Relaxed structures: Pm-3m Ti3InN(100) on Pnma PdSi(011)

7 cells of Ti3InN(100) on 3 of PdSi(011), with [021] along [11-1]; the film is strained by +0.8% and −4.1% in the plane and +2.4% along its normal. The learned potential PET-MAD placed the film on the substrate, for up to three pairs of terminations. DFT then relaxed up to 6 Å on each side of the interface, with the rest of the substrate held and the rest of the film rigid, and the same atoms of each slab alone.

The interface (21 In, 21 N, 48 Pd, 48 Si and 63 Ti atoms), relaxed in r2SCAN+rVV10:
201
Lattice="5.5992 7.0309 0 -11.1984 7.0309 0 0 0 38.4" pbc="T T F"
Si -4.652 4.138 7.662
Si 0.948 4.138 7.662
Si -9.339 7.651 7.656
Si -3.74 7.651 7.656
Si 1.86 7.651 7.656
Si -4.652 11.169 7.662
Pd -2.803 2.75 8.404
Pd -5.594 6.267 8.399
Pd 0.005 6.267 8.399
Pd -8.402 9.781 8.404
Pd -2.803 9.781 8.404
Pd -5.594 13.298 8.399
Pd 0.07 2.05 8.684
Pd -8.466 5.567 8.691
Pd -2.867 5.567 8.691
Pd 2.732 5.567 8.691
Pd -5.529 9.081 8.684
Pd 0.07 9.081 8.684
Si -6.596 4.146 9.287
Si -0.996 4.146 9.287
Si -7.401 7.663 9.283
Si -1.802 7.663 9.283
Si 3.797 7.663 9.283
Si -6.596 11.177 9.287
Si -4.612 5.612 10.471
Si 0.988 5.612 10.471
Si -9.386 9.127 10.472
Si -3.787 9.127 10.472
Si 1.813 9.127 10.472
Si -4.611 12.643 10.471
Pd -0.029 0.695 11.237
Pd -2.77 4.213 11.242
Pd 2.83 4.213 11.242
Pd -5.628 7.726 11.237
Pd -0.029 7.726 11.237
Pd -2.77 11.243 11.242
Pd -5.592 3.559 11.54
Pd 0.008 3.559 11.54
Pd -8.405 7.076 11.542
Pd -2.806 7.076 11.542
Pd 2.794 7.076 11.542
Pd -5.592 10.59 11.54
Si -1.829 2.152 12.317
Si -6.569 5.666 12.319
Si -0.97 5.666 12.319
Si -7.428 9.183 12.317
Si -1.829 9.183 12.317
Si -6.569 12.697 12.319
Si -3.804 3.732 13.381
Si 1.813 3.659 13.395
Si -10.161 7.234 13.434
Si -4.623 7.249 13.423
Si 0.995 7.221 13.366
Si -3.794 10.759 13.421
Pd 2.832 5.767 14.146
Pd -0.029 9.34 14.126
Pd -2.789 5.841 14.176
Pd -0.021 2.289 14.252
Pd -8.358 5.811 14.286
Pd -5.598 9.313 14.288
Pd 2.756 8.672 14.43
Pd -5.565 5.172 14.506
Pd 0.035 5.183 14.459
Pd -2.845 8.714 14.534
Pd -5.544 12.188 14.533
Pd -8.396 8.659 14.577
Si -1.839 3.783 15.186
Si -1.026 7.309 15.192
Si 4.6 7.258 15.201
Si -7.383 10.763 15.261
Si -1.791 10.799 15.279
Si -6.532 7.238 15.409
Si 1.741 5.086 16.322
Si 1.054 8.845 16.312
Si 0.928 1.525 16.504
Si -3.703 5.328 16.456
Si -4.58 8.676 16.584
Si -3.813 12.271 16.566
Pd 2.802 7.242 16.909
Pd -0.054 3.675 16.964
Pd -5.566 3.933 17.113
Pd 0.104 6.7 17.168
Pd -2.661 7.335 17.217
Pd -5.679 10.76 17.221
Pd -2.803 3.218 17.283
Pd -8.511 9.963 17.311
Pd -5.725 13.566 17.347
Pd -2.771 10.168 17.418
Pd -5.427 6.638 17.782
Si 3.502 5.098 17.964
Pd -8.677 7.236 17.979
Si -0.621 8.891 18.104
Si -7.324 5.188 18.245
Si -6.707 8.695 18.239
Si -1.322 5.255 18.303
Si -1.538 1.515 18.402
Ti 1.185 4.881 19.443
Ti -4.399 8.768 19.555
Ti 1.679 8.867 19.631
Ti -3.95 12.126 19.669
Ti 0.414 0.903 19.842
Ti -3.205 5.922 19.816
Ti -1.366 3.428 19.947
Ti 3.482 6.641 19.946
Ti -0.664 7.14 19.935
Ti -6.408 11.069 19.9
Ti -5.37 4.406 19.988
N -7.43 4.85 20.041
N -6.485 8.998 20.027
Ti -1.986 9.8 20.037
Ti -8.57 9.399 20.125
N 0.686 2.971 20.218
N -3.456 3.83 20.22
N 1.411 6.84 20.171
N -2.657 7.857 20.221
Ti -6.95 6.918 20.254
N -5.719 13.013 20.259
In -4.17 10.415 22.095
In -1.781 1.398 22.187
Ti 0.588 2.907 22.236
Ti -3.378 3.896 22.234
In 3.013 4.424 22.171
Ti -7.397 4.869 22.176
In -0.992 5.378 22.203
In -4.967 6.375 22.192
Ti 1.413 6.901 22.179
In -8.972 7.412 22.192
Ti -2.577 7.837 22.235
Ti -6.516 8.931 22.163
In -0.152 9.373 22.177
Ti -5.758 12.953 22.247
Ti 0.233 0.873 24.339
Ti -1.378 3.381 24.326
Ti -5.381 4.372 24.331
N -7.366 4.885 24.324
Ti 1.039 4.892 24.311
Ti -2.989 5.891 24.347
Ti 3.429 6.41 24.318
Ti -6.965 6.897 24.289
N 1.426 6.896 24.326
Ti -0.575 7.387 24.33
N -2.582 7.902 24.349
Ti -4.573 8.426 24.291
N -6.575 8.908 24.315
Ti 1.812 8.906 24.324
Ti -8.566 9.423 24.316
Ti -2.173 9.911 24.288
Ti -6.166 10.909 24.296
Ti -3.764 12.405 24.302
N 0.631 2.887 24.35
N -3.382 3.878 24.351
N -5.763 12.921 24.352
In -1.773 1.374 26.454
Ti 0.628 2.879 26.454
Ti -3.372 3.883 26.454
In 3.026 4.387 26.454
Ti -7.371 4.888 26.454
In -0.973 5.392 26.454
In -4.973 6.396 26.454
Ti 1.428 6.896 26.454
In -8.972 7.401 26.454
Ti -2.572 7.901 26.454
Ti -6.571 8.905 26.454
In -0.174 9.41 26.454
In -4.173 10.414 26.454
Ti -5.771 12.923 26.454
N 0.622 2.877 28.529
N -3.377 3.882 28.529
N -7.377 4.886 28.529
N 1.422 6.895 28.529
N -2.578 7.9 28.529
N -6.577 8.904 28.529
N -5.777 12.922 28.529
Ti 0.225 0.869 28.627
Ti -1.377 3.382 28.631
Ti -5.377 4.386 28.631
Ti 1.025 4.886 28.627
Ti -2.974 5.891 28.627
Ti 3.422 6.395 28.631
Ti -6.974 6.895 28.627
Ti -0.577 7.4 28.631
Ti -4.577 8.404 28.631
Ti 1.825 8.904 28.627
Ti -8.576 9.409 28.631
Ti -2.174 9.909 28.627
Ti -6.174 10.913 28.627
Ti -3.777 12.422 28.631
Ti 0.623 2.881 30.612
Ti -3.377 3.886 30.612
Ti -7.376 4.89 30.612
Ti 1.423 6.899 30.612
Ti -2.577 7.903 30.612
Ti -6.576 8.908 30.612
Ti -5.776 12.925 30.612
In -1.777 1.372 30.822
In 3.023 4.385 30.822
In -0.977 5.39 30.822
In -4.976 6.394 30.822
In -8.976 7.399 30.822
In -0.177 9.408 30.822
In -4.176 10.412 30.822

The strained slab of Pm-3m Ti3InN(100) alone (21 In, 21 N and 63 Ti atoms), relaxed in r2SCAN+rVV10:
105
Lattice="5.5992 7.0309 0 -11.1984 7.0309 0 0 0 24" pbc="T T F"
N 0.638 2.875 6.545
N -3.361 3.88 6.544
N -7.361 4.884 6.545
N 1.438 6.893 6.544
N -2.561 7.897 6.545
N -6.561 8.902 6.545
N -5.761 12.919 6.545
Ti 0.238 0.867 6.799
Ti -1.362 3.378 6.809
Ti -5.361 4.383 6.81
Ti 1.038 4.884 6.798
Ti -2.961 5.888 6.799
Ti 3.438 6.391 6.81
Ti -6.961 6.893 6.8
Ti -0.561 7.396 6.809
Ti -4.561 8.4 6.81
Ti 1.838 8.902 6.799
Ti -8.56 9.405 6.81
Ti -2.162 9.906 6.799
Ti -6.161 10.91 6.8
Ti -3.761 12.418 6.81
In -1.762 1.369 8.823
Ti 0.637 2.876 8.815
Ti -3.361 3.88 8.814
In 3.037 4.382 8.823
Ti -7.361 4.885 8.814
In -0.962 5.387 8.823
In -4.961 6.391 8.824
Ti 1.437 6.894 8.814
In -8.961 7.396 8.824
Ti -2.561 7.897 8.814
Ti -6.561 8.902 8.815
In -0.162 9.405 8.823
In -4.161 10.409 8.824
Ti -5.761 12.92 8.815
N 0.64 2.876 10.945
N -3.36 3.88 10.946
N -7.359 4.885 10.945
N 1.439 6.893 10.945
N -2.56 7.898 10.945
N -6.559 8.902 10.946
N -5.76 12.92 10.945
Ti 0.238 0.867 10.95
Ti -1.36 3.378 10.951
Ti -5.359 4.382 10.951
Ti 1.039 4.885 10.95
Ti -2.96 5.889 10.95
Ti 3.439 6.391 10.951
Ti -6.96 6.894 10.95
Ti -0.56 7.395 10.951
Ti -4.56 8.399 10.951
Ti 1.839 8.902 10.95
Ti -8.559 9.404 10.951
Ti -2.161 9.907 10.95
Ti -6.16 10.911 10.95
Ti -3.76 12.418 10.951
In -1.761 1.369 13.079
Ti 0.64 2.874 13.08
Ti -3.359 3.879 13.08
In 3.039 4.383 13.079
Ti -7.359 4.883 13.08
In -0.961 5.387 13.079
In -4.96 6.391 13.079
Ti 1.44 6.892 13.08
In -8.96 7.396 13.079
Ti -2.559 7.896 13.08
Ti -6.559 8.901 13.08
In -0.161 9.405 13.079
In -4.16 10.409 13.079
Ti -5.759 12.918 13.08
N 0.634 2.873 15.155
N -3.365 3.877 15.155
N -7.364 4.881 15.155
N 1.434 6.89 15.155
N -2.565 7.895 15.155
N -6.564 8.899 15.155
N -5.765 12.917 15.155
Ti 0.238 0.864 15.253
Ti -1.365 3.377 15.257
Ti -5.364 4.382 15.257
Ti 1.038 4.882 15.253
Ti -2.962 5.886 15.253
Ti 3.435 6.391 15.257
Ti -6.961 6.89 15.253
Ti -0.565 7.395 15.257
Ti -4.564 8.399 15.257
Ti 1.838 8.899 15.253
Ti -8.564 9.404 15.257
Ti -2.162 9.904 15.253
Ti -6.161 10.908 15.253
Ti -3.764 12.417 15.257
Ti 0.635 2.876 17.238
Ti -3.364 3.881 17.238
Ti -7.364 4.885 17.238
Ti 1.435 6.894 17.238
Ti -2.564 7.899 17.238
Ti -6.564 8.903 17.238
Ti -5.764 12.921 17.238
In -1.764 1.367 17.448
In 3.035 4.381 17.448
In -0.964 5.385 17.448
In -4.964 6.39 17.448
In -8.963 7.394 17.448
In -0.164 9.403 17.448
In -4.164 10.407 17.448

The interface (21 In, 21 N, 48 Pd, 48 Si and 63 Ti atoms), relaxed in r2SCAN+rVV10:
201
Lattice="5.5992 7.0309 0 -11.1984 7.0309 0 0 0 38.4" pbc="T T F"
Si -4.652 4.138 7.659
Si 0.948 4.138 7.659
Si -9.339 7.651 7.652
Si -3.74 7.651 7.652
Si 1.86 7.651 7.652
Si -4.652 11.169 7.659
Pd -2.803 2.75 8.4
Pd -5.594 6.267 8.395
Pd 0.005 6.267 8.395
Pd -8.402 9.781 8.4
Pd -2.803 9.781 8.4
Pd -5.594 13.298 8.395
Pd 0.07 2.05 8.68
Pd -8.466 5.567 8.687
Pd -2.867 5.567 8.687
Pd 2.732 5.567 8.687
Pd -5.529 9.081 8.68
Pd 0.07 9.081 8.68
Si -6.596 4.146 9.284
Si -0.996 4.146 9.284
Si -7.401 7.663 9.28
Si -1.802 7.663 9.28
Si 3.797 7.663 9.28
Si -6.596 11.177 9.284
Si -4.612 5.612 10.467
Si 0.988 5.612 10.467
Si -9.386 9.127 10.468
Si -3.787 9.127 10.468
Si 1.813 9.127 10.468
Si -4.611 12.643 10.467
Pd -0.029 0.695 11.233
Pd -2.77 4.213 11.238
Pd 2.83 4.213 11.238
Pd -5.628 7.726 11.233
Pd -0.029 7.726 11.233
Pd -2.77 11.243 11.238
Pd -5.592 3.559 11.536
Pd 0.008 3.559 11.536
Pd -8.405 7.076 11.539
Pd -2.806 7.076 11.539
Pd 2.794 7.076 11.539
Pd -5.592 10.59 11.536
Si -1.829 2.152 12.313
Si -6.569 5.666 12.315
Si -0.97 5.666 12.315
Si -7.428 9.183 12.313
Si -1.829 9.183 12.313
Si -6.569 12.697 12.315
Si -3.816 3.678 13.385
Si 1.815 3.703 13.409
Si -10.205 7.214 13.398
Si -4.598 7.21 13.377
Si 1.032 7.22 13.4
Si -3.816 10.734 13.372
Pd -8.38 5.79 14.145
Pd -2.764 5.774 14.122
Pd -5.629 9.312 14.122
Pd 0 2.254 14.199
Pd 2.844 5.804 14.224
Pd -0.028 9.288 14.179
Pd -5.585 5.165 14.524
Pd 0.069 5.166 14.494
Pd -8.444 8.681 14.528
Pd -2.827 8.67 14.479
Pd 2.776 8.677 14.538
Pd -5.566 12.219 14.495
Si -1.738 3.742 15.187
Si -6.643 7.282 15.247
Si -1.821 10.783 15.249
Si -0.982 7.239 15.285
Si -7.398 10.796 15.258
Si 4.597 7.261 15.415
Si -3.8 5.194 16.286
Si -4.6 8.799 16.296
Si 0.925 8.692 16.443
Si -3.753 12.37 16.418
Si 0.981 1.719 16.526
Si 1.799 5.279 16.51
Pd -2.768 7.342 17.054
Pd -5.617 10.947 17.078
Pd -2.847 3.07 17.207
Pd -5.634 3.801 17.157
Pd -0.07 3.886 17.166
Pd -5.524 6.636 17.268
Pd 2.813 7.333 17.278
Pd -8.3 7.394 17.315
Pd -8.399 10.169 17.381
Pd -2.892 10.216 17.369
Pd -0.047 6.653 17.529
Pd -5.503 13.712 17.579
Si -2.067 5.171 18.039
Si -6.334 8.882 18.047
Si -7.323 5.286 18.079
Si -1.13 8.777 18.102
Si -0.991 1.856 18.19
Si 3.799 5.229 18.182
In -4.548 5.076 19.876
Ti 1.881 5.542 19.939
In -3.861 9.053 19.908
Ti 0.926 1.585 19.969
Ti -2.068 6.684 20
Ti -6.329 7.421 20.041
Ti -1.409 10.577 19.977
Ti -5.503 11.544 20.009
Ti -2.856 2.571 20.065
In -0.503 4.114 20.109
In -8.791 6.086 20.093
In 0.386 8.062 20.104
In -7.875 10.011 20.139
In 4.211 7.061 20.194
N 0.981 1.534 22.139
Ti -4.956 3.117 22.098
Ti -2.563 4.598 22.129
Ti -6.602 5.539 22.115
N 1.824 5.567 22.126
N -2.185 6.591 22.139
Ti -4.198 7.064 22.07
Ti -1.792 8.586 22.104
Ti -5.832 9.541 22.13
N -1.397 10.579 22.13
Ti -3.436 11.024 22.107
N -5.417 11.545 22.145
Ti -0.987 2.07 22.21
N -2.974 2.585 22.168
Ti 1.402 3.552 22.173
Ti 3.797 5.031 22.193
Ti -0.156 6.102 22.153
N -6.212 7.542 22.157
Ti 2.237 7.588 22.191
Ti -8.243 8.016 22.164
Ti -5.029 13.566 22.209
Ti 1.002 1.534 24.293
Ti -3.016 2.583 24.291
In -0.598 4.072 24.294
In -4.596 5.071 24.269
Ti 1.798 5.565 24.286
In -8.596 6.035 24.281
Ti -2.202 6.582 24.277
In 4.198 7.065 24.31
Ti -6.19 7.549 24.283
In 0.203 8.09 24.275
In -3.796 9.06 24.267
In -7.798 10.061 24.294
Ti -1.393 10.576 24.274
Ti -5.387 11.549 24.288
N 1.001 1.54 26.409
Ti -1 2.044 26.433
N -2.999 2.545 26.409
Ti 1.403 3.549 26.433
Ti -2.597 4.553 26.433
Ti 3.799 5.057 26.433
Ti -6.596 5.557 26.433
N 1.8 5.558 26.409
Ti -0.2 6.062 26.433
N -2.199 6.562 26.409
Ti -4.2 7.066 26.433
N -6.198 7.567 26.409
Ti 2.202 7.566 26.433
Ti -8.199 8.071 26.433
Ti -1.797 8.571 26.433
Ti -5.796 9.575 26.433
Ti 0.6 10.079 26.433
N -1.399 10.58 26.409
Ti -3.4 11.084 26.433
N -5.398 11.585 26.409
Ti -4.997 13.593 26.433
In -0.597 4.056 28.548
In -4.596 5.06 28.548
In -8.595 6.064 28.548
In 4.203 7.069 28.548
In 0.203 8.073 28.548
In -3.796 9.078 28.548
In -7.795 10.082 28.548
Ti 1.004 1.544 28.564
Ti -2.996 2.548 28.564
Ti 1.804 5.562 28.564
Ti -2.196 6.566 28.564
Ti -6.195 7.57 28.564
Ti -1.396 10.584 28.564
Ti -5.395 11.588 28.564
Ti -0.996 2.046 30.592
Ti 1.402 3.55 30.585
Ti -2.597 4.554 30.585
Ti 3.803 5.06 30.592
Ti -6.596 5.559 30.585
Ti -0.196 6.064 30.592
Ti -4.196 7.069 30.592
Ti 2.202 7.568 30.585
Ti -8.195 8.073 30.592
Ti -1.797 8.572 30.585
Ti -5.797 9.576 30.585
Ti 0.604 10.082 30.592
Ti -3.396 11.086 30.592
Ti -4.997 13.594 30.585
N 1.005 1.541 30.835
N -2.995 2.546 30.835
N 1.805 5.559 30.835
N -2.195 6.564 30.835
N -6.194 7.568 30.835
N -1.395 10.581 30.835
N -5.394 11.585 30.835

The strained slab of Pm-3m Ti3InN(100) alone (21 In, 21 N and 63 Ti atoms), relaxed in r2SCAN+rVV10:
105
Lattice="5.5992 7.0309 0 -11.1984 7.0309 0 0 0 24" pbc="T T F"
In -0.598 4.045 6.551
In -4.598 5.049 6.551
In -8.597 6.053 6.551
In 4.201 7.058 6.551
In 0.202 8.062 6.551
In -3.798 9.067 6.551
In -7.797 10.071 6.551
Ti 1.001 1.534 6.722
Ti -2.998 2.538 6.722
Ti 1.801 5.551 6.722
Ti -2.198 6.556 6.722
Ti -6.198 7.56 6.722
Ti -1.398 10.574 6.722
Ti -5.398 11.578 6.722
N 1.002 1.533 8.782
Ti -0.998 2.036 8.776
N -2.998 2.538 8.782
Ti 1.402 3.542 8.774
Ti -2.598 4.546 8.774
Ti 3.801 5.049 8.776
Ti -6.597 5.551 8.774
N 1.802 5.551 8.782
Ti -0.198 6.053 8.776
N -2.198 6.555 8.782
Ti -4.197 7.058 8.776
N -6.197 7.56 8.782
Ti 2.202 7.56 8.774
Ti -8.197 8.062 8.776
Ti -1.798 8.564 8.774
Ti -5.797 9.569 8.774
Ti 0.602 10.071 8.776
N -1.398 10.573 8.782
Ti -3.398 11.075 8.776
N -5.397 11.577 8.782
Ti -4.997 13.586 8.774
Ti 1.002 1.533 10.9
Ti -2.997 2.538 10.9
In -0.598 4.044 10.903
In -4.597 5.049 10.903
Ti 1.802 5.551 10.9
In -8.597 6.053 10.903
Ti -2.197 6.555 10.9
In 4.202 7.057 10.903
Ti -6.197 7.56 10.9
In 0.202 8.062 10.903
In -3.797 9.066 10.903
In -7.797 10.071 10.903
Ti -1.398 10.573 10.9
Ti -5.397 11.577 10.9
N 1.001 1.533 13.022
Ti -0.999 2.036 13.047
N -2.998 2.537 13.022
Ti 1.403 3.541 13.046
Ti -2.596 4.545 13.046
Ti 3.8 5.05 13.047
Ti -6.596 5.55 13.046
N 1.801 5.55 13.022
Ti -0.2 6.054 13.047
N -2.198 6.555 13.022
Ti -4.199 7.058 13.047
N -6.197 7.559 13.022
Ti 2.203 7.559 13.046
Ti -8.198 8.063 13.047
Ti -1.796 8.563 13.046
Ti -5.796 9.567 13.046
Ti 0.6 10.072 13.047
N -1.398 10.572 13.022
Ti -3.399 11.076 13.047
N -5.398 11.577 13.022
Ti -4.996 13.585 13.046
Ti 1.005 1.536 15.177
Ti -2.995 2.541 15.177
In -0.596 4.048 15.161
In -4.595 5.052 15.161
Ti 1.804 5.554 15.177
In -8.595 6.057 15.161
Ti -2.195 6.558 15.177
In 4.204 7.061 15.161
Ti -6.194 7.563 15.177
In 0.204 8.066 15.161
In -3.795 9.07 15.161
In -7.795 10.074 15.161
Ti -1.395 10.576 15.177
Ti -5.394 11.58 15.177
Ti -0.995 2.039 17.205
Ti 1.403 3.542 17.199
Ti -2.596 4.547 17.199
Ti 3.804 5.052 17.205
Ti -6.596 5.551 17.199
Ti -0.195 6.056 17.205
Ti -4.195 7.061 17.205
Ti 2.203 7.56 17.199
Ti -8.194 8.065 17.205
Ti -1.796 8.564 17.199
Ti -5.796 9.569 17.199
Ti 0.605 10.074 17.205
Ti -3.395 11.078 17.205
Ti -4.996 13.586 17.199
N 1.006 1.534 17.448
N -2.994 2.538 17.448
N 1.806 5.551 17.448
N -2.194 6.556 17.448
N -6.193 7.56 17.448
N -1.394 10.573 17.448
N -5.393 11.578 17.448
